Relaxed surfaces of Pt4SeS3 (P-42m)

Miller indices refer to the conventional cell with roughly a = 5.0 Å, c = 6.2 Å. A slab's termination, or an adsorbate's site, needn't be the most stable one. Unless it was free, the lattice is the bulk crystal's, which may come from another functional.

A (111) slab (16 Pt, 12 S and 4 Se atoms), relaxed in r2SCAN with the first 16 atoms held:
32
Lattice="7.0795 0 0 3.5398 7.1362 0 0 0 24.9776" pbc="T T F"
S 3.54 0.934 10.184
S 7.08 0.934 10.184
Pt 1.738 2.252 10.937
Pt 5.341 2.252 10.937
Pt 3.54 5.89 10.94
Pt 7.08 5.859 10.995
Se 3.54 3.625 11.72
S 7.08 3.625 11.72
S 3.54 6.315 13.257
S 7.08 6.315 13.257
Pt 1.802 0.497 14.01
Pt 5.278 0.497 14.01
Pt 7.08 4.135 14.013
Pt 3.54 4.103 14.069
S 3.54 1.869 14.794
Se 7.08 1.869 14.794
S 7.08 2.641 7.222
S 3.54 2.665 7.161
Pt 7.08 0.534 8.004
Pt 3.54 0.607 7.986
Pt 5.279 3.945 7.969
Pt 8.88 3.945 7.969
S 3.54 5.365 8.635
Se 7.08 5.385 8.63
S 3.54 4.629 16.32
S 7.08 4.612 16.337
Pt 3.54 2.375 16.959
Pt 5.29 5.992 16.976
Pt 8.869 5.992 16.976
Pt 7.08 2.324 17.069
S 7.08 0.176 17.771
Se 3.54 0.208 17.904

A (110) slab (24 Pt, 18 S and 6 Se atoms), relaxed in r2SCAN:
48
Lattice="9.4082 0 0 1.2462 9.3253 0 0 0 24.9028" pbc="T T F"
Pt 3.378 0.898 7.531
Pt 2.722 8.209 7.549
Se 5.358 4.637 8.634
S 7.41 2.302 8.837
S 7.94 7 8.849
S 10.013 4.656 8.877
Pt 0.332 2.353 8.967
S 2.624 2.39 9.027
Pt 2.941 4.661 9.01
Pt 5.608 7.03 9.007
S 5.97 9.295 9.047
Pt 8.244 9.317 8.963
Se 10.642 9.308 9.037
S 3.326 6.903 9.22
Pt 6.371 3.502 10.518
Pt 8.992 5.814 10.596
Pt 3.704 1.17 10.694
Pt 2.251 8.131 10.887
S 7.341 2.365 12.294
S 5.302 4.699 12.311
Pt 7.037 0.069 12.443
Pt 2.95 4.746 12.444
S 4.697 0.008 12.451
Se 2.622 2.378 12.451
Pt 9.641 2.367 12.459
S 9.994 4.705 12.451
Pt 5.573 7.023 12.46
Se 7.985 7.001 12.451
S 9.376 0.029 12.591
S 3.257 7.025 12.609
Pt 6.378 3.508 14.016
Pt 3.677 1.147 14.209
Pt 9.028 5.846 14.307
Pt 2.258 8.137 14.385
S 7.452 2.28 15.683
Pt 7.025 0.036 15.896
Pt 0.317 2.365 15.893
S 2.61 2.378 15.876
Pt 2.951 4.645 15.935
Se 5.346 4.673 15.866
Pt 5.655 7.051 15.94
S 5.978 9.302 15.856
S 0.632 4.68 16.025
S 3.31 6.948 16.065
S 7.992 7.045 16.054
Se 1.267 9.292 16.269
Pt 3.989 1.433 17.371
Pt 6.238 3.052 17.354

A (110) slab (24 Pt, 18 S and 6 Se atoms), relaxed in r2SCAN:
48
Lattice="9.4082 0 0 1.2462 9.3253 0 0 0 24.9028" pbc="T T F"
Pt 2.475 7.981 7.494
Pt 3.034 0.624 7.694
Se 5.377 4.645 8.621
S 7.415 2.313 8.823
Pt 6.99 0.008 8.932
S 0.623 4.653 8.889
S 7.941 7.012 8.862
Pt 0.345 2.357 8.989
S 2.643 2.388 9.017
Pt 2.961 4.668 8.988
Pt 5.621 7.034 9.05
S 5.947 9.303 9.031
Se 10.618 9.309 9.05
S 3.337 6.897 9.232
Pt 6.358 3.488 10.512
Pt 9.01 5.827 10.597
Pt 3.729 1.193 10.702
Pt 2.235 8.115 10.88
S 7.338 2.362 12.294
S 5.303 4.696 12.31
Pt 9.641 2.366 12.435
Pt 5.574 7.023 12.435
S 4.698 0.007 12.451
Pt 7.036 0.068 12.468
Se 2.621 2.38 12.451
Pt 2.951 4.746 12.467
S 9.996 4.703 12.451
Se 7.985 7.001 12.451
S 9.378 0.029 12.593
S 3.26 7.027 12.609
Pt 6.396 3.522 14.023
Pt 3.651 1.125 14.201
Pt 9.012 5.83 14.306
Pt 2.274 8.148 14.39
S 7.458 2.268 15.671
S 4.727 0.001 15.872
Pt 7.019 0.023 15.853
Pt 9.716 2.346 15.915
S 2.61 2.359 15.886
Pt 2.945 4.633 15.914
Se 5.348 4.696 15.853
S 0.633 4.662 16.014
S 7.979 7.046 16.041
Pt 5.64 7.06 15.971
S 3.299 6.945 16.08
Se 1.257 9.273 16.282
Pt 4.306 1.738 17.209
Pt 6.497 3.267 17.409

A (112) slab (20 Pt, 15 S and 5 Se atoms), relaxed in r2SCAN with the first 16 atoms held:
40
Lattice="7.0795 0 0 0 9.4082 0 0 0 24.6875" pbc="T T F"
Pt 1.802 3.04 10.584
Pt 5.278 3.04 10.584
Se 0 4.081 11.773
S 3.54 4.081 11.773
Pt 3.54 6.43 11.817
Pt 0 6.478 11.775
S 0 8.785 11.773
S 3.54 8.785 11.773
Pt 1.738 0.377 12.915
Pt 5.341 0.377 12.915
S 0 1.417 14.104
Se 3.54 1.417 14.104
Pt 0 3.766 14.148
Pt 3.54 3.814 14.107
S 0 6.122 14.104
S 3.54 6.122 14.104
Se 0.654 9.338 7.076
S 2.998 0.05 7.179
S 3.533 4.605 7.196
S 7.074 4.565 7.184
Pt 0.279 2.346 7.329
Pt 3.267 2.371 7.321
Pt 1.732 5.579 8.343
Pt 5.339 5.581 8.336
S 0.016 6.703 9.441
Se 3.522 6.725 9.432
S 0.03 1.964 9.514
S 3.522 2.007 9.499
Pt 0.155 9.067 9.47
Pt 3.384 9.147 9.469
Pt 1.782 6.979 15.343
Pt 5.298 6.979 15.343
Pt 0.006 1.055 16.293
Pt 3.543 0.728 16.409
Pt 2.21 4.282 16.405
Pt 4.888 4.284 16.401
S 0.009 3.449 16.498
S 3.54 7.865 16.58
Se 0.001 8.076 16.638
S 3.551 2.783 17.308

A (001) slab (24 Pt, 18 S and 6 Se atoms), relaxed in r2SCAN with the first 28 atoms held:
48
Lattice="7.0795 0 0 0 7.0795 0 0 0 32.8092" pbc="T T F"
Se 0 0 11.726
S 3.54 0 11.726
S 0 3.54 11.726
Se 3.54 3.54 11.726
Pt 1.802 0 13.306
Pt 5.278 0 13.306
Pt 1.738 3.54 13.306
Pt 5.341 3.54 13.306
S 0 0 14.824
S 3.54 0 14.824
S 0 3.54 14.824
S 3.54 3.54 14.824
Pt 3.54 1.738 16.342
Pt 0 1.802 16.342
Pt 0 5.278 16.342
Pt 3.54 5.341 16.342
Se 0 0 17.923
S 3.54 0 17.923
S 0 3.54 17.923
Se 3.54 3.54 17.923
Pt 1.802 0 19.503
Pt 5.278 0 19.503
Pt 1.738 3.54 19.503
Pt 5.341 3.54 19.503
S 0 0 21.021
S 3.54 0 21.021
S 0 3.54 21.021
S 3.54 3.54 21.021
S 3.209 0.053 8.514
S 0.331 3.487 8.514
S 0.351 0.07 8.566
S 3.189 3.47 8.566
Pt 5.302 4.012 8.966
Pt 5.317 6.607 8.966
Pt 3.328 1.733 10.123
Pt 0.212 1.807 10.123
Pt 0.326 5.278 10.123
Pt 3.214 5.341 10.123
Pt 3.871 1.759 22.548
Pt 6.748 1.78 22.548
Pt 3.756 5.325 22.554
Pt 6.863 5.295 22.554
Pt 1.779 0.476 23.717
Pt 1.761 3.063 23.717
S 6.739 3.596 24.122
S 3.881 7.023 24.122
Se 3.956 3.605 24.297
Se 6.664 7.014 24.297

A (101) slab (24 Pt, 18 S and 6 Se atoms), relaxed in r2SCAN:
48
Lattice="7.9659 0 0 0 10.0119 0 0 0 25.9761" pbc="T T F"
S 3.145 7.595 7.247
S 7.121 9.894 7.275
Pt 1.084 8.55 7.416
Pt 5.091 8.91 7.493
Se 1.627 5.034 8.996
Se 1.712 0.02 9.108
Pt 3.907 1.064 9.143
S 5.66 2.427 9.087
Pt 7.73 6.501 9.126
S 5.638 7.512 9.134
Pt 7.591 1.2 9.16
Pt 3.654 6.34 9.153
S 0.08 2.519 11.046
Pt 6.021 3.686 10.985
Pt 2.049 3.796 11.044
S 4.044 5.001 11.033
Pt 6.098 8.762 11.023
S 0.134 7.553 11.086
Pt 2.14 8.714 11.078
S 4.108 9.96 11.1
S 2.5 2.519 12.935
Se 6.473 5.015 12.935
Se 6.515 0.009 13.041
Pt 0.564 1.285 12.993
Pt 4.462 1.277 12.989
Pt 0.56 6.283 12.988
Pt 4.458 6.291 12.983
S 2.522 7.525 13.041
S 4.888 2.547 14.89
Pt 2.882 3.708 14.898
S 0.914 4.954 14.877
S 4.943 7.525 14.93
Pt 2.973 8.802 14.932
S 0.978 10.007 14.943
Pt 6.89 3.756 14.954
Pt 6.967 8.692 14.991
Pt 1.368 1.334 16.823
S 7.35 2.506 16.842
Pt 1.116 6.07 16.833
Pt 5.397 6.206 16.816
Pt 5.259 1.495 16.851
Se 3.31 5.026 16.868
S 7.328 7.433 16.889
Se 3.395 0.028 16.98
Pt 7.897 3.904 18.483
Pt 3.939 3.544 18.56
S 1.877 2.589 18.729
S 5.867 4.888 18.701
